Relaxed structures: Pm-3m KMgF3(100) on Pnma La2TiO5(100)

3 cells of KMgF3(100) on 1 of La2TiO5(100), with [010] along [010]; the film is strained by −0.8% and −4.0% in the plane and +1.7% along its normal. The learned potential PET-MAD placed the film on the substrate, for up to three pairs of terminations. DFT then relaxed up to 6 Å on each side of the interface, with the rest of the substrate held and the rest of the film rigid, and the same atoms of each slab alone.

The interface (45 F, 15 K, 16 La, 15 Mg, 40 O and 8 Ti atoms), relaxed in r2SCAN+rVV10:
139
Lattice="3.9194 0 0 0 11.378 0 0 0 53.76" pbc="T T F"
O 1.032 2.656 6.544
O 2.152 6.862 6.546
La 1.006 8.632 7.247
La 1.021 4.947 7.397
Ti 1.013 1.663 7.961
O 1.003 11.027 8.164
O 2.96 1.522 8.547
O 2.921 8.739 8.547
O 2.931 5.195 8.791
O 0.915 7.019 9.009
O 0.998 3.172 9.108
Ti 2.892 6.992 9.383
La 2.953 10.841 9.795
La 2.953 3.267 10.398
O 2.911 7.204 11.129
O 0.986 10.202 11.258
O 2.939 1.163 11.512
O 0.98 3.755 11.828
La 0.98 8.131 12.473
La 0.98 0.696 12.914
Ti 0.98 4.234 13.547
O 2.939 8.293 13.828
O 0.98 6.08 13.915
O 2.939 4.272 14.034
O 0.98 9.961 14.304
O 2.939 0.391 14.423
O 0.98 2.604 14.509
Ti 2.939 9.923 14.79
La 2.939 6.385 15.424
La 2.939 2.442 15.865
O 2.939 9.444 16.509
O 0.98 6.853 16.826
O 2.939 4.526 17.01
O 0.98 1.934 17.326
La 0.98 8.936 17.97
La 0.98 4.993 18.412
Ti 0.98 1.455 19.045
O 2.939 8.774 19.326
O 0.98 10.988 19.413
O 2.939 1.417 19.532
O 0.98 7.106 19.802
O 2.939 5.298 19.921
O 0.98 3.085 20.007
Ti 2.939 7.144 20.288
La 2.939 10.682 20.922
La 2.939 3.247 21.363
O 2.939 7.623 22.007
O 0.982 10.217 22.27
O 2.954 1.152 22.585
O 0.927 3.909 22.844
La 0.995 8.113 23.384
La 1.012 0.607 23.966
Ti 0.905 4.313 24.591
O 2.948 8.233 24.74
O 2.835 4.3 24.929
O 0.939 6.194 24.874
O 1.035 9.898 25.183
O 0.903 2.516 25.387
O 2.989 0.31 25.728
Ti 3.21 9.739 25.828
La 2.955 6.382 26.359
La 2.847 2.635 26.682
O 0.673 4.632 26.947
O 3.519 8.703 27.233
F 0.584 2.528 28.687
F 2.5 0.852 28.934
Mg 0.597 4.561 28.921
F 0.286 6.466 28.908
F 2.545 4.336 29.022
Mg 0.248 8.402 29.115
Mg 0.54 0.705 29.238
F 2.204 8.26 29.39
F 0.439 10.271 29.404
F 0.519 4.492 31.015
F 0.5 0.91 31.148
K 2.465 2.699 31.138
K 2.384 6.42 31.095
F 0.332 8.264 31.198
K 2.373 10.157 31.181
F 2.418 0.765 33.142
Mg 0.465 4.546 33.125
F 2.424 4.533 33.105
F 0.438 10.244 33.129
Mg 0.459 0.763 33.166
F 0.459 2.66 33.166
F 0.444 6.422 33.16
Mg 0.418 8.325 33.157
F 2.378 8.335 33.205
F 0.446 0.753 35.165
K 2.406 2.65 35.165
F 0.446 4.546 35.165
K 2.406 6.442 35.165
F 0.446 8.338 35.165
K 2.406 10.235 35.165
Mg 0.446 0.753 37.173
F 2.406 0.753 37.173
F 0.446 2.65 37.173
Mg 0.446 4.546 37.173
F 2.406 4.546 37.173
F 0.446 6.442 37.173
Mg 0.446 8.338 37.173
F 2.406 8.338 37.173
F 0.446 10.235 37.173
F 0.446 0.753 39.182
K 2.406 2.65 39.182
F 0.446 4.546 39.182
K 2.406 6.442 39.182
F 0.446 8.338 39.182
K 2.406 10.235 39.182
Mg 0.446 0.753 41.19
F 2.406 0.753 41.19
F 0.446 2.65 41.19
Mg 0.446 4.546 41.19
F 2.406 4.546 41.19
F 0.446 6.442 41.19
Mg 0.446 8.338 41.19
F 2.406 8.338 41.19
F 0.446 10.235 41.19
F 0.444 0.752 43.203
K 2.401 2.645 43.198
F 0.444 4.545 43.203
K 2.401 6.438 43.198
F 0.444 8.338 43.203
K 2.401 10.23 43.198
Mg 0.443 0.753 45.222
F 2.403 0.754 45.213
F 0.443 2.65 45.21
Mg 0.443 4.546 45.222
F 2.403 4.546 45.213
F 0.443 6.442 45.21
Mg 0.443 8.338 45.222
F 2.403 8.339 45.213
F 0.443 10.235 45.21
F 0.444 0.754 47.232
K 2.405 2.649 47.185
F 0.444 4.546 47.232
K 2.405 6.442 47.185
F 0.444 8.339 47.232
K 2.405 10.235 47.185

The strained slab of Pm-3m KMgF3(100) alone (45 F, 15 K and 15 Mg atoms), relaxed in r2SCAN+rVV10:
75
Lattice="3.9194 0 0 0 11.378 0 0 0 32" pbc="T T F"
F 0.433 2.656 6.885
F 0.433 6.45 6.881
F 0.433 10.242 6.878
F 2.395 0.759 7.019
F 2.395 4.55 7.015
F 2.395 8.345 7.019
Mg 0.435 0.759 7.077
Mg 0.436 4.553 7.076
Mg 0.436 8.346 7.077
F 0.433 0.757 9.039
K 2.395 2.655 8.986
F 0.436 4.553 9.038
K 2.402 6.448 8.984
F 0.437 8.344 9.037
K 2.397 10.239 8.989
Mg 0.436 0.76 11.049
F 2.396 0.759 11.04
F 0.436 2.656 11.039
Mg 0.438 4.553 11.048
F 2.397 4.552 11.038
F 0.436 6.449 11.039
Mg 0.438 8.345 11.048
F 2.397 8.344 11.037
F 0.436 10.241 11.039
F 0.438 0.759 13.055
K 2.397 2.655 13.055
F 0.438 4.551 13.055
K 2.397 6.448 13.055
F 0.438 8.344 13.055
K 2.397 10.24 13.055
Mg 0.438 0.759 15.063
F 2.397 0.759 15.063
F 0.438 2.655 15.063
Mg 0.438 4.551 15.063
F 2.397 4.551 15.063
F 0.438 6.448 15.063
Mg 0.438 8.344 15.063
F 2.397 8.344 15.063
F 0.438 10.24 15.063
F 0.438 0.759 17.072
K 2.397 2.655 17.072
F 0.438 4.551 17.072
K 2.397 6.448 17.072
F 0.438 8.344 17.072
K 2.397 10.24 17.072
Mg 0.438 0.759 19.081
F 2.397 0.759 19.081
F 0.438 2.655 19.081
Mg 0.438 4.551 19.081
F 2.397 4.551 19.081
F 0.438 6.448 19.081
Mg 0.438 8.344 19.081
F 2.397 8.344 19.081
F 0.438 10.24 19.081
F 0.436 0.758 21.093
K 2.393 2.651 21.088
F 0.436 4.551 21.093
K 2.393 6.443 21.088
F 0.436 8.343 21.093
K 2.393 10.236 21.088
Mg 0.435 0.759 23.112
F 2.395 0.759 23.103
F 0.435 2.655 23.1
Mg 0.435 4.551 23.112
F 2.395 4.552 23.103
F 0.435 6.448 23.1
Mg 0.435 8.344 23.112
F 2.395 8.345 23.103
F 0.435 10.241 23.1
F 0.436 0.759 25.122
K 2.397 2.655 25.075
F 0.436 4.552 25.122
K 2.397 6.448 25.075
F 0.436 8.345 25.122
K 2.397 10.24 25.075

The interface (45 F, 15 K, 16 La, 15 Mg, 40 O and 8 Ti atoms), relaxed in r2SCAN+rVV10:
139
Lattice="3.9194 0 0 0 11.378 0 0 0 56" pbc="T T F"
O 1.032 2.656 7.555
O 2.152 6.862 7.557
La 1.006 8.632 8.257
La 1.021 4.947 8.408
Ti 1.013 1.663 8.972
O 1.003 11.027 9.175
O 2.96 1.522 9.557
O 2.921 8.739 9.558
O 2.931 5.195 9.802
O 0.915 7.019 10.019
O 0.998 3.172 10.119
Ti 2.892 6.992 10.393
La 2.953 10.841 10.805
La 2.953 3.267 11.408
O 2.911 7.204 12.139
O 0.986 10.202 12.268
O 2.939 1.163 12.523
O 0.98 3.755 12.839
La 0.98 8.131 13.483
La 0.98 0.696 13.924
Ti 0.98 4.234 14.558
O 2.939 8.293 14.839
O 0.98 6.08 14.925
O 2.939 4.272 15.044
O 0.98 9.961 15.315
O 2.939 0.391 15.434
O 0.98 2.604 15.52
Ti 2.939 9.923 15.801
La 2.939 6.385 16.435
La 2.939 2.442 16.876
O 2.939 9.444 17.52
O 0.98 6.853 17.836
O 2.939 4.526 18.02
O 0.98 1.934 18.337
La 0.98 8.936 18.981
La 0.98 4.993 19.422
Ti 0.98 1.455 20.056
O 2.939 8.774 20.337
O 0.98 10.988 20.423
O 2.939 1.417 20.542
O 0.98 7.106 20.812
O 2.939 5.298 20.931
O 0.98 3.085 21.018
Ti 2.939 7.144 21.299
La 2.939 10.682 21.933
La 2.939 3.247 22.374
O 2.939 7.623 23.018
O 0.98 10.196 23.294
O 2.94 1.139 23.605
O 0.981 4.072 23.766
La 0.979 8.097 24.397
La 0.981 0.53 25.003
Ti 0.98 4.367 25.53
O 2.938 8.227 25.722
O 2.941 4.358 25.842
O 0.98 6.232 25.943
O 0.98 2.54 26.231
O 0.978 9.852 26.331
O 2.939 0.34 26.742
Ti 2.948 9.708 26.859
La 2.937 6.364 27.373
La 2.938 2.695 27.544
O 0.988 4.513 27.902
O 2.946 8.685 28.277
F 2.941 2.629 30.101
F 2.939 6.405 30.067
K 0.984 8.623 30.12
K 0.981 0.727 30.322
K 0.979 4.635 30.39
F 2.941 10.527 30.361
Mg 2.94 6.551 32.144
F 0.981 2.726 32.198
Mg 2.94 2.735 32.245
F 2.94 4.632 32.212
F 0.98 6.552 32.181
F 2.94 8.434 32.173
F 0.981 10.337 32.33
Mg 2.941 10.334 32.285
F 2.94 0.867 32.362
F 2.94 6.536 34.216
K 0.981 8.418 34.235
K 0.981 0.847 34.281
F 2.94 2.786 34.252
K 0.982 4.668 34.251
F 2.941 10.303 34.279
F 2.941 0.853 36.266
F 0.981 2.749 36.266
Mg 2.941 2.749 36.266
F 2.941 4.645 36.266
F 0.981 6.542 36.266
Mg 2.941 6.542 36.266
F 2.941 8.438 36.266
F 0.981 10.334 36.266
Mg 2.941 10.334 36.266
K 0.981 0.853 38.275
F 2.941 2.749 38.275
K 0.981 4.645 38.275
F 2.941 6.542 38.275
K 0.981 8.438 38.275
F 2.941 10.334 38.275
F 2.941 0.853 40.283
F 0.981 2.749 40.283
Mg 2.941 2.749 40.283
F 2.941 4.645 40.283
F 0.981 6.542 40.283
Mg 2.941 6.542 40.283
F 2.941 8.438 40.283
F 0.981 10.334 40.283
Mg 2.941 10.334 40.283
K 0.981 0.853 42.292
F 2.941 2.749 42.292
K 0.981 4.645 42.292
F 2.941 6.542 42.292
K 0.981 8.438 42.292
F 2.941 10.334 42.292
F 2.938 0.853 44.307
F 0.981 2.749 44.307
Mg 2.942 2.75 44.299
F 2.938 4.646 44.307
F 0.981 6.542 44.307
Mg 2.942 6.543 44.299
F 2.938 8.439 44.307
F 0.981 10.335 44.307
Mg 2.942 10.336 44.299
F 2.94 2.749 46.308
F 2.94 6.542 46.308
F 2.94 10.334 46.308
K 0.979 0.852 46.356
K 0.979 4.645 46.356
K 0.979 8.437 46.356
F 0.979 2.748 48.322
Mg 2.939 2.752 48.268
F 0.979 6.541 48.322
Mg 2.939 6.544 48.268
F 0.979 10.333 48.322
Mg 2.939 10.337 48.268
F 2.934 0.856 48.462
F 2.934 4.648 48.462
F 2.934 8.441 48.462

The strained slab of Pm-3m KMgF3(100) alone (45 F, 15 K and 15 Mg atoms), relaxed in r2SCAN+rVV10:
75
Lattice="3.9194 0 0 0 11.378 0 0 0 32" pbc="T T F"
K 0.981 0.856 6.932
F 2.94 2.753 6.882
K 0.981 4.649 6.932
F 2.94 6.546 6.882
K 0.981 8.442 6.932
F 2.94 10.338 6.882
F 2.94 0.857 8.905
F 0.981 2.753 8.899
Mg 2.94 2.753 8.883
F 2.94 4.649 8.905
F 0.981 6.546 8.899
Mg 2.94 6.546 8.883
F 2.94 8.442 8.905
F 0.981 10.338 8.899
Mg 2.94 10.338 8.883
K 0.981 0.856 10.915
F 2.941 2.753 10.908
K 0.981 4.649 10.915
F 2.941 6.546 10.908
K 0.981 8.441 10.915
F 2.941 10.338 10.908
F 2.941 0.857 12.923
F 0.981 2.753 12.923
Mg 2.941 2.753 12.923
F 2.941 4.649 12.923
F 0.981 6.546 12.923
Mg 2.941 6.546 12.923
F 2.941 8.442 12.923
F 0.981 10.338 12.923
Mg 2.941 10.338 12.923
K 0.981 0.857 14.932
F 2.941 2.753 14.932
K 0.981 4.649 14.932
F 2.941 6.546 14.932
K 0.981 8.442 14.932
F 2.941 10.338 14.932
F 2.941 0.857 16.94
F 0.981 2.753 16.94
Mg 2.941 2.753 16.94
F 2.941 4.649 16.94
F 0.981 6.546 16.94
Mg 2.941 6.546 16.94
F 2.941 8.442 16.94
F 0.981 10.338 16.94
Mg 2.941 10.338 16.94
K 0.981 0.857 18.949
F 2.941 2.753 18.949
K 0.981 4.649 18.949
F 2.941 6.546 18.949
K 0.981 8.442 18.949
F 2.941 10.338 18.949
F 2.938 0.857 20.964
F 0.981 2.753 20.964
Mg 2.942 2.754 20.956
F 2.938 4.65 20.964
F 0.981 6.546 20.964
Mg 2.942 6.547 20.956
F 2.938 8.443 20.964
F 0.981 10.339 20.964
Mg 2.942 10.34 20.956
K 0.98 0.856 23.013
F 2.941 2.753 22.965
K 0.98 4.649 23.013
F 2.941 6.546 22.965
K 0.98 8.441 23.013
F 2.941 10.338 22.965
Mg 2.939 2.756 24.925
Mg 2.939 6.548 24.925
Mg 2.939 10.341 24.925
F 0.98 2.752 24.979
F 0.98 6.545 24.979
F 0.98 10.337 24.979
F 2.934 0.86 25.119
F 2.934 4.652 25.119
F 2.934 8.445 25.119
